Relaxed structures from a DFT study of CF2CCHCCF adsorbed on Al-terminated θ-CuAl2(001)

They can include metastable forms and reference structures, such as a clean host or a free molecule. Learned potentials proposed many of the starting structures, and made any amorphous part.

A slab (Al64C5Cu24F3H), relaxed in rev-vdW-DF2 with the first 48 atoms held:
97
Lattice="12.0884 0 0 0 12.0884 0 0 0 25" pbc="T T F"
Al 3.979 0.957 6
Al 10.023 0.957 6
Al 0.957 2.065 6
Al 7.001 2.065 6
Al 5.088 3.979 6
Al 11.132 3.979 6
Al 2.065 5.088 6
Al 8.11 5.088 6
Al 3.979 7.001 6
Al 10.023 7.001 6
Al 0.957 8.11 6
Al 7.001 8.11 6
Al 5.088 10.023 6
Al 11.132 10.023 6
Al 2.065 11.132 6
Al 8.11 11.132 6
Cu 0 0 7.218
Cu 6.044 0 7.218
Cu 3.022 3.022 7.218
Cu 9.066 3.022 7.218
Cu 0 6.044 7.218
Cu 6.044 6.044 7.218
Cu 3.022 9.066 7.218
Cu 9.066 9.066 7.218
Al 2.065 0.957 8.435
Al 8.11 0.957 8.435
Al 5.088 2.065 8.435
Al 11.132 2.065 8.435
Al 0.957 3.979 8.435
Al 7.001 3.979 8.435
Al 3.979 5.088 8.435
Al 10.023 5.088 8.435
Al 2.065 7.001 8.435
Al 8.11 7.001 8.435
Al 5.088 8.11 8.435
Al 11.132 8.11 8.435
Al 0.957 10.023 8.435
Al 7.001 10.023 8.435
Al 3.979 11.132 8.435
Al 10.023 11.132 8.435
Cu 0 0 9.653
Cu 6.044 0 9.653
Cu 3.022 3.022 9.653
Cu 9.066 3.022 9.653
Cu 0 6.044 9.653
Cu 6.044 6.044 9.653
Cu 3.022 9.066 9.653
Cu 9.066 9.066 9.653
Al 5.123 3.934 10.74
Al 3.964 0.935 10.819
Al 0.94 2.09 10.803
Al 7.021 2.07 10.822
Al 8.134 5.124 10.795
Al 10.029 7.002 10.796
Al 0.935 8.11 10.8
Al 5.116 9.995 10.786
Al 11.125 10.012 10.83
Al 2.076 11.136 10.834
Al 8.112 11.128 10.83
Al 10.028 0.97 10.852
Al 11.139 4.005 10.862
Al 2.033 5.073 10.918
Al 3.961 6.983 10.872
Al 7 8.07 10.934
Cu 0 0.008 12.132
Cu 6.054 0.024 12.115
Cu 3.003 3.002 12.107
Cu 9.1 3.068 12.149
Cu 6.053 6.022 12.061
Cu 2.995 9.068 12.118
Cu 0.009 6.031 12.159
Cu 9.037 9.035 12.173
Al 4.064 4.99 13.045
Al 2.112 0.907 13.11
Al 8.155 0.954 13.116
Al 5.106 2.097 13.106
Al 11.299 2.214 13.083
Al 6.972 3.963 13.089
Al 9.821 5.34 13.08
Al 0.872 9.965 13.094
Al 6.906 10.003 13.073
Al 3.994 11.134 13.127
Al 9.987 11.165 13.113
Al 2.064 7.055 13.154
Al 11.11 8.08 13.158
Al 4.991 8.193 13.221
Al 1.062 4.047 13.45
Al 7.879 7.164 13.559
C 2.971 5.942 14.615
C 5.178 7.062 14.85
C 1.952 4.932 15.095
C 6.527 6.905 15.087
C 4.144 6.222 15.36
F 1.011 5.594 15.915
F 2.546 3.986 15.951
F 6.918 6.065 16.108
H 4.32 5.641 16.277

A slab (Al64C5Cu24F3H), relaxed in rev-vdW-DF2 with the first 48 atoms held:
97
Lattice="12.0884 0 0 0 12.0884 0 0 0 25" pbc="T T F"
Al 3.979 0.957 6
Al 10.023 0.957 6
Al 0.957 2.065 6
Al 7.001 2.065 6
Al 5.088 3.979 6
Al 11.132 3.979 6
Al 2.065 5.088 6
Al 8.11 5.088 6
Al 3.979 7.001 6
Al 10.023 7.001 6
Al 0.957 8.11 6
Al 7.001 8.11 6
Al 5.088 10.023 6
Al 11.132 10.023 6
Al 2.065 11.132 6
Al 8.11 11.132 6
Cu 0 0 7.218
Cu 6.044 0 7.218
Cu 3.022 3.022 7.218
Cu 9.066 3.022 7.218
Cu 0 6.044 7.218
Cu 6.044 6.044 7.218
Cu 3.022 9.066 7.218
Cu 9.066 9.066 7.218
Al 2.065 0.957 8.435
Al 8.11 0.957 8.435
Al 5.088 2.065 8.435
Al 11.132 2.065 8.435
Al 0.957 3.979 8.435
Al 7.001 3.979 8.435
Al 3.979 5.088 8.435
Al 10.023 5.088 8.435
Al 2.065 7.001 8.435
Al 8.11 7.001 8.435
Al 5.088 8.11 8.435
Al 11.132 8.11 8.435
Al 0.957 10.023 8.435
Al 7.001 10.023 8.435
Al 3.979 11.132 8.435
Al 10.023 11.132 8.435
Cu 0 0 9.653
Cu 6.044 0 9.653
Cu 3.022 3.022 9.653
Cu 9.066 3.022 9.653
Cu 0 6.044 9.653
Cu 6.044 6.044 9.653
Cu 3.022 9.066 9.653
Cu 9.066 9.066 9.653
Al 4.002 0.973 10.813
Al 10.008 0.954 10.794
Al 0.946 2.068 10.825
Al 11.127 3.95 10.822
Al 8.111 5.086 10.806
Al 3.964 6.979 10.801
Al 10.012 6.986 10.82
Al 0.951 8.098 10.825
Al 6.995 8.108 10.817
Al 5.113 9.993 10.785
Al 11.136 10.015 10.84
Al 2.088 11.147 10.807
Al 8.122 11.158 10.823
Al 6.976 2.054 10.92
Al 5.078 3.982 10.888
Al 2.089 5.078 10.864
Cu 3.024 3.009 12.148
Cu 9.009 3.001 12.146
Cu 6.051 6.039 12.103
Cu 12.083 6.016 12.124
Cu 3.013 9.05 12.095
Cu 9.066 9.076 12.133
Cu 0.02 12.08 12.127
Cu 6.058 12.074 12.095
Al 9.928 11.267 13.043
Al 2.121 0.879 13.104
Al 0.856 3.878 13.097
Al 6.954 3.964 13.115
Al 9.987 5.095 13.112
Al 2.111 6.944 13.091
Al 8.144 6.967 13.107
Al 5.084 8.11 13.117
Al 11.161 8.12 13.11
Al 0.929 9.969 13.095
Al 6.949 9.977 13.102
Al 3.999 11.043 13.117
Al 11.067 2.016 13.156
Al 4.026 5.207 13.314
Al 8.067 1 13.419
Al 4.803 1.674 13.435
C 5.788 3.244 14.6
C 4.696 4.08 14.784
C 7.166 1.198 15.191
C 5.917 1.959 15.276
F 3.862 3.777 15.85
C 7.552 0.454 16.235
H 5.291 1.812 16.166
F 8.644 11.763 16.281
F 6.926 0.359 17.417

A slab (Al64C5Cu24F3H), relaxed in rev-vdW-DF2 with the first 48 atoms held:
97
Lattice="12.0884 0 0 0 12.0884 0 0 0 25" pbc="T T F"
Al 3.979 0.957 6
Al 10.023 0.957 6
Al 0.957 2.065 6
Al 7.001 2.065 6
Al 5.088 3.979 6
Al 11.132 3.979 6
Al 2.065 5.088 6
Al 8.11 5.088 6
Al 3.979 7.001 6
Al 10.023 7.001 6
Al 0.957 8.11 6
Al 7.001 8.11 6
Al 5.088 10.023 6
Al 11.132 10.023 6
Al 2.065 11.132 6
Al 8.11 11.132 6
Cu 0 0 7.218
Cu 6.044 0 7.218
Cu 3.022 3.022 7.218
Cu 9.066 3.022 7.218
Cu 0 6.044 7.218
Cu 6.044 6.044 7.218
Cu 3.022 9.066 7.218
Cu 9.066 9.066 7.218
Al 2.065 0.957 8.435
Al 8.11 0.957 8.435
Al 5.088 2.065 8.435
Al 11.132 2.065 8.435
Al 0.957 3.979 8.435
Al 7.001 3.979 8.435
Al 3.979 5.088 8.435
Al 10.023 5.088 8.435
Al 2.065 7.001 8.435
Al 8.11 7.001 8.435
Al 5.088 8.11 8.435
Al 11.132 8.11 8.435
Al 0.957 10.023 8.435
Al 7.001 10.023 8.435
Al 3.979 11.132 8.435
Al 10.023 11.132 8.435
Cu 0 0 9.653
Cu 6.044 0 9.653
Cu 3.022 3.022 9.653
Cu 9.066 3.022 9.653
Cu 0 6.044 9.653
Cu 6.044 6.044 9.653
Cu 3.022 9.066 9.653
Cu 9.066 9.066 9.653
Al 3.971 0.929 10.811
Al 10.032 0.964 10.838
Al 0.949 2.082 10.83
Al 7.005 2.069 10.822
Al 5.112 3.954 10.762
Al 11.148 3.971 10.812
Al 8.119 5.106 10.82
Al 10.012 6.988 10.819
Al 0.944 8.124 10.782
Al 6.98 8.116 10.812
Al 5.097 10.002 10.796
Al 11.138 10.02 10.822
Al 2.083 11.13 10.823
Al 8.122 11.141 10.832
Al 2.067 5.09 10.888
Al 3.987 7.008 10.91
Cu 0.009 0.004 12.127
Cu 6.056 0.008 12.117
Cu 3.011 2.987 12.105
Cu 9.077 3.031 12.127
Cu 0.01 6.04 12.116
Cu 6.02 6.07 12.139
Cu 3.043 9.045 12.134
Cu 9.063 9.065 12.126
Al 6.884 9.92 13.028
Al 2.134 0.873 13.099
Al 8.153 0.932 13.111
Al 5.116 2.094 13.1
Al 11.233 2.162 13.085
Al 6.978 3.965 13.105
Al 4.046 4.975 13.111
Al 10 5.124 13.113
Al 2.037 7.043 13.104
Al 8.124 6.978 13.119
Al 11.168 8.139 13.1
Al 0.943 9.999 13.111
Al 4.011 11.107 13.137
Al 9.999 11.163 13.112
Al 0.947 4.023 13.33
Al 5.033 8.097 13.424
C 2.897 5.908 14.599
C 2.111 4.736 14.761
C 4.649 7.538 15.318
C 3.765 6.447 15.577
F 2.263 4.076 15.96
F 6.195 9.083 16.284
C 5.308 8.089 16.361
H 3.75 5.994 16.576
F 5.174 7.747 17.645

A slab (Al64C5Cu24F3H), relaxed in rev-vdW-DF2 with the first 48 atoms held:
97
Lattice="12.0884 0 0 0 12.0884 0 0 0 25" pbc="T T F"
Al 3.979 0.957 6
Al 10.023 0.957 6
Al 0.957 2.065 6
Al 7.001 2.065 6
Al 5.088 3.979 6
Al 11.132 3.979 6
Al 2.065 5.088 6
Al 8.11 5.088 6
Al 3.979 7.001 6
Al 10.023 7.001 6
Al 0.957 8.11 6
Al 7.001 8.11 6
Al 5.088 10.023 6
Al 11.132 10.023 6
Al 2.065 11.132 6
Al 8.11 11.132 6
Cu 0 0 7.218
Cu 6.044 0 7.218
Cu 3.022 3.022 7.218
Cu 9.066 3.022 7.218
Cu 0 6.044 7.218
Cu 6.044 6.044 7.218
Cu 3.022 9.066 7.218
Cu 9.066 9.066 7.218
Al 2.065 0.957 8.435
Al 8.11 0.957 8.435
Al 5.088 2.065 8.435
Al 11.132 2.065 8.435
Al 0.957 3.979 8.435
Al 7.001 3.979 8.435
Al 3.979 5.088 8.435
Al 10.023 5.088 8.435
Al 2.065 7.001 8.435
Al 8.11 7.001 8.435
Al 5.088 8.11 8.435
Al 11.132 8.11 8.435
Al 0.957 10.023 8.435
Al 7.001 10.023 8.435
Al 3.979 11.132 8.435
Al 10.023 11.132 8.435
Cu 0 0 9.653
Cu 6.044 0 9.653
Cu 3.022 3.022 9.653
Cu 9.066 3.022 9.653
Cu 0 6.044 9.653
Cu 6.044 6.044 9.653
Cu 3.022 9.066 9.653
Cu 9.066 9.066 9.653
Al 10.009 0.928 10.805
Al 3.965 0.973 10.835
Al 0.982 2.069 10.825
Al 6.99 2.08 10.823
Al 11.169 3.981 10.831
Al 2.06 5.093 10.788
Al 8.134 5.109 10.801
Al 3.943 6.986 10.759
Al 10.05 7.011 10.844
Al 6.985 8.113 10.819
Al 5.102 10.012 10.798
Al 11.166 9.995 10.778
Al 8.115 11.129 10.831
Al 2.069 11.163 10.849
Al 5.069 3.99 10.871
Al 0.994 8.109 10.915
Cu 3.027 9.076 12.05
Cu 0.01 0.028 12.085
Cu 6.043 0.004 12.147
Cu 9.086 3.014 12.121
Cu 6.002 6.046 12.128
Cu 9.05 9.052 12.126
Cu 3.037 3.032 12.178
Cu 0.067 6.103 12.21
Al 3.698 5.366 13.041
Al 3.918 11.188 13.042
Al 8.218 0.858 13.081
Al 5.185 2.147 13.109
Al 11.16 2.102 13.094
Al 0.949 3.987 13.145
Al 7.025 3.995 13.121
Al 10.014 5.116 13.107
Al 8.122 6.943 13.093
Al 5.023 8.109 13.126
Al 11.2 8.265 13.077
Al 6.919 9.941 13.101
Al 10.091 11.078 13.143
Al 0.959 10.144 13.229
Al 1.839 1.179 13.364
Al 1.942 7.401 13.615
C 2.722 11.94 14.604
C 2.162 10.619 14.749
C 2.002 8.24 15.466
F 3.514 0.347 15.675
C 2.389 9.632 15.686
F 1.658 6.086 16.417
C 1.921 7.399 16.511
H 2.939 9.867 16.608
F 2.08 7.705 17.801

A slab (Al64C5Cu24F3H), relaxed in rev-vdW-DF2 with the first 48 atoms held:
97
Lattice="12.0884 0 0 0 12.0884 0 0 0 25" pbc="T T F"
Al 3.979 0.957 6
Al 10.023 0.957 6
Al 0.957 2.065 6
Al 7.001 2.065 6
Al 5.088 3.979 6
Al 11.132 3.979 6
Al 2.065 5.088 6
Al 8.11 5.088 6
Al 3.979 7.001 6
Al 10.023 7.001 6
Al 0.957 8.11 6
Al 7.001 8.11 6
Al 5.088 10.023 6
Al 11.132 10.023 6
Al 2.065 11.132 6
Al 8.11 11.132 6
Cu 0 0 7.218
Cu 6.044 0 7.218
Cu 3.022 3.022 7.218
Cu 9.066 3.022 7.218
Cu 0 6.044 7.218
Cu 6.044 6.044 7.218
Cu 3.022 9.066 7.218
Cu 9.066 9.066 7.218
Al 2.065 0.957 8.435
Al 8.11 0.957 8.435
Al 5.088 2.065 8.435
Al 11.132 2.065 8.435
Al 0.957 3.979 8.435
Al 7.001 3.979 8.435
Al 3.979 5.088 8.435
Al 10.023 5.088 8.435
Al 2.065 7.001 8.435
Al 8.11 7.001 8.435
Al 5.088 8.11 8.435
Al 11.132 8.11 8.435
Al 0.957 10.023 8.435
Al 7.001 10.023 8.435
Al 3.979 11.132 8.435
Al 10.023 11.132 8.435
Cu 0 0 9.653
Cu 6.044 0 9.653
Cu 3.022 3.022 9.653
Cu 9.066 3.022 9.653
Cu 0 6.044 9.653
Cu 6.044 6.044 9.653
Cu 3.022 9.066 9.653
Cu 9.066 9.066 9.653
Al 3.918 6.941 10.713
Al 3.989 0.945 10.81
Al 10.004 0.959 10.832
Al 6.965 2.059 10.805
Al 11.127 3.995 10.836
Al 2.057 5.055 10.798
Al 10.023 6.981 10.808
Al 6.978 8.185 10.771
Al 11.134 10.018 10.837
Al 8.118 11.15 10.794
Al 2.068 11.155 10.802
Al 0.956 2.071 10.859
Al 5.098 3.988 10.932
Al 8.096 5.08 10.892
Al 0.944 8.103 10.857
Al 5.018 10.063 10.888
Cu 6.047 6.158 12.024
Cu 12.07 0.031 12.14
Cu 9.03 3.026 12.144
Cu 9.056 9.046 12.133
Cu 2.93 9.105 12.113
Cu 6.024 12.002 12.108
Cu 3.047 2.998 12.16
Cu 0.039 6.05 12.159
Al 2.3 6.755 13.032
Al 4.865 8.056 13
Al 2.209 0.794 13.075
Al 11.153 2.146 13.113
Al 0.965 3.952 13.143
Al 10.02 5.113 13.133
Al 11.17 8.146 13.126
Al 0.895 10.046 13.146
Al 7.029 9.965 13.076
Al 9.907 11.241 13.082
Al 7.986 0.999 13.198
Al 5.096 1.92 13.163
Al 8.213 6.981 13.209
Al 6.966 3.822 13.323
Al 4.215 4.868 13.468
Al 4.055 11.024 13.476
C 6.349 6.61 14.116
C 6.058 5.21 14.501
C 5.894 9.082 14.466
C 5.904 7.725 14.919
C 5.021 10.133 15.091
F 5.796 11.056 15.827
F 6.012 5.017 15.904
H 5.443 7.49 15.889
F 4.144 9.586 16.036
